Relaxed structures: Fm-3m Cu(100) on P4/nmm BiOF(001)

9 cells of Cu(100) on 4 of BiOF(001), with [01-1] along [100]; the film is strained by −1.5% and −1.5% in the plane and +1.9% along its normal. The learned potential PET-MAD placed the film on the substrate, for up to three pairs of terminations. DFT then relaxed up to 6 Å on each side of the interface, with the rest of the substrate held and the rest of the film rigid, and the same atoms of each slab alone.

The interface (Bi24Cu63F24O24), relaxed in r2SCAN+rVV10:
135
Lattice="7.4578 0 0 0 7.4578 0 0 0 43.2" pbc="T T F"
F 2.001 0.173 6.913
F 5.73 0.173 6.913
F 2.001 3.902 6.913
F 5.73 3.902 6.913
Bi 3.627 1.746 7.736
Bi 7.356 1.746 7.736
Bi 3.627 5.475 7.736
Bi 7.356 5.475 7.736
O 1.844 1.847 9.045
O 5.573 1.847 9.045
O 3.713 3.707 9.044
O 7.442 3.707 9.044
O 1.844 5.576 9.045
O 5.573 5.576 9.045
O 3.713 7.436 9.044
O 7.442 7.436 9.044
Bi 1.819 3.669 10.332
Bi 5.548 3.669 10.332
Bi 1.819 7.398 10.332
Bi 5.548 7.398 10.332
F 0.049 1.938 11.206
F 3.778 1.938 11.206
F 0.049 5.666 11.206
F 3.778 5.666 11.206
F 1.864 0 13.086
F 5.593 0 13.086
F 1.864 3.729 13.086
F 5.593 3.729 13.086
Bi 0 1.864 13.936
Bi 3.729 1.864 13.936
Bi 0 5.593 13.936
Bi 3.729 5.593 13.936
O 0 0 15.233
O 3.729 0 15.233
O 1.864 1.864 15.233
O 5.593 1.864 15.233
O 0 3.729 15.233
O 3.729 3.729 15.233
O 1.864 5.593 15.233
O 5.593 5.593 15.233
Bi 1.864 0 16.53
Bi 5.593 0 16.53
Bi 1.864 3.729 16.53
Bi 5.593 3.729 16.53
F 0 1.864 17.38
F 3.729 1.864 17.38
F 0 5.593 17.38
F 3.729 5.593 17.38
F 5.599 3.723 19.247
F 1.865 3.72 19.255
F 5.592 7.445 19.252
F 1.87 7.452 19.281
Bi 0.001 1.856 20.116
Bi 3.736 1.854 20.117
Bi 0.008 5.584 20.117
Bi 3.729 5.586 20.116
O 1.868 1.845 21.445
O 5.598 1.839 21.374
O 0.017 3.719 21.373
O 3.715 3.719 21.372
O 1.869 5.594 21.449
O 5.597 5.599 21.372
O 0.012 7.449 21.447
O 3.721 7.448 21.448
Bi 1.868 3.721 22.697
Bi 5.595 3.721 22.697
Bi 1.866 7.449 22.71
Bi 5.596 7.449 22.697
F 3.859 1.977 23.503
F 7.332 1.975 23.502
F 3.855 5.451 23.501
F 7.336 5.453 23.501
Cu 4.339 2.43 25.635
Cu 6.861 2.429 25.634
Cu 4.34 4.95 25.639
Cu 6.86 4.95 25.638
Cu 1.872 2.45 25.766
Cu 1.872 4.925 25.766
Cu 1.871 7.417 25.764
Cu 4.363 7.418 25.766
Cu 6.838 7.418 25.766
Cu 5.601 3.688 27.398
Cu 0.62 1.211 27.498
Cu 3.123 1.211 27.498
Cu 5.6 1.227 27.473
Cu 0.605 3.688 27.474
Cu 3.138 3.688 27.474
Cu 0.62 6.166 27.499
Cu 3.123 6.166 27.499
Cu 5.6 6.152 27.474
Cu 1.872 2.45 29.294
Cu 4.365 2.452 29.292
Cu 6.836 2.452 29.292
Cu 1.872 4.925 29.294
Cu 4.365 4.924 29.292
Cu 6.837 4.924 29.292
Cu 1.872 7.417 29.296
Cu 4.363 7.417 29.294
Cu 6.838 7.417 29.294
Cu 0.629 1.202 31.123
Cu 3.115 1.202 31.123
Cu 5.601 1.202 31.123
Cu 0.629 3.688 31.123
Cu 3.115 3.688 31.123
Cu 5.601 3.688 31.123
Cu 0.629 6.174 31.123
Cu 3.115 6.174 31.123
Cu 5.601 6.174 31.123
Cu 1.872 2.446 32.914
Cu 4.358 2.446 32.914
Cu 6.844 2.446 32.914
Cu 1.872 4.931 32.914
Cu 4.358 4.931 32.914
Cu 6.844 4.931 32.914
Cu 1.872 7.417 32.914
Cu 4.358 7.417 32.914
Cu 6.844 7.417 32.914
Cu 0.628 1.2 34.723
Cu 3.114 1.2 34.723
Cu 5.6 1.2 34.723
Cu 0.628 3.686 34.723
Cu 3.114 3.686 34.723
Cu 5.6 3.686 34.723
Cu 0.628 6.172 34.723
Cu 3.114 6.172 34.723
Cu 5.6 6.172 34.723
Cu 1.872 2.443 36.478
Cu 4.358 2.443 36.478
Cu 6.844 2.443 36.478
Cu 1.872 4.929 36.478
Cu 4.358 4.929 36.478
Cu 6.844 4.929 36.478
Cu 1.872 7.415 36.478
Cu 4.358 7.415 36.478
Cu 6.844 7.415 36.478

The strained slab of Fm-3m Cu(100) alone (Cu63), relaxed in r2SCAN+rVV10:
63
Lattice="7.4578 0 0 0 7.4578 0 0 0 24" pbc="T T F"
Cu 1.875 2.428 6.592
Cu 4.361 2.427 6.592
Cu 6.847 2.428 6.592
Cu 1.874 4.913 6.592
Cu 4.36 4.913 6.592
Cu 6.846 4.914 6.592
Cu 1.878 7.399 6.592
Cu 4.364 7.399 6.592
Cu 6.85 7.4 6.592
Cu 0.633 1.185 8.357
Cu 3.119 1.184 8.357
Cu 5.605 1.185 8.357
Cu 0.631 3.671 8.357
Cu 3.117 3.67 8.357
Cu 5.603 3.671 8.357
Cu 0.633 6.157 8.357
Cu 3.119 6.156 8.357
Cu 5.605 6.157 8.357
Cu 1.875 2.428 10.173
Cu 4.361 2.428 10.173
Cu 6.847 2.428 10.173
Cu 1.875 4.913 10.173
Cu 4.361 4.913 10.173
Cu 6.847 4.914 10.173
Cu 1.876 7.399 10.173
Cu 4.362 7.399 10.173
Cu 6.848 7.4 10.173
Cu 0.633 1.185 12.001
Cu 3.119 1.185 12.001
Cu 5.604 1.185 12.001
Cu 0.633 3.671 12.001
Cu 3.119 3.671 12.001
Cu 5.604 3.671 12.001
Cu 0.633 6.157 12.001
Cu 3.119 6.157 12.001
Cu 5.604 6.157 12.001
Cu 1.876 2.429 13.792
Cu 4.362 2.429 13.792
Cu 6.848 2.429 13.792
Cu 1.876 4.915 13.792
Cu 4.362 4.915 13.792
Cu 6.848 4.915 13.792
Cu 1.876 7.4 13.792
Cu 4.362 7.4 13.792
Cu 6.848 7.4 13.792
Cu 0.632 1.183 15.601
Cu 3.118 1.183 15.601
Cu 5.604 1.183 15.601
Cu 0.632 3.669 15.601
Cu 3.118 3.669 15.601
Cu 5.604 3.669 15.601
Cu 0.632 6.155 15.601
Cu 3.118 6.155 15.601
Cu 5.604 6.155 15.601
Cu 1.876 2.426 17.356
Cu 4.362 2.426 17.356
Cu 6.848 2.426 17.356
Cu 1.876 4.912 17.356
Cu 4.362 4.912 17.356
Cu 6.848 4.912 17.356
Cu 1.876 7.398 17.356
Cu 4.362 7.398 17.356
Cu 6.848 7.398 17.356
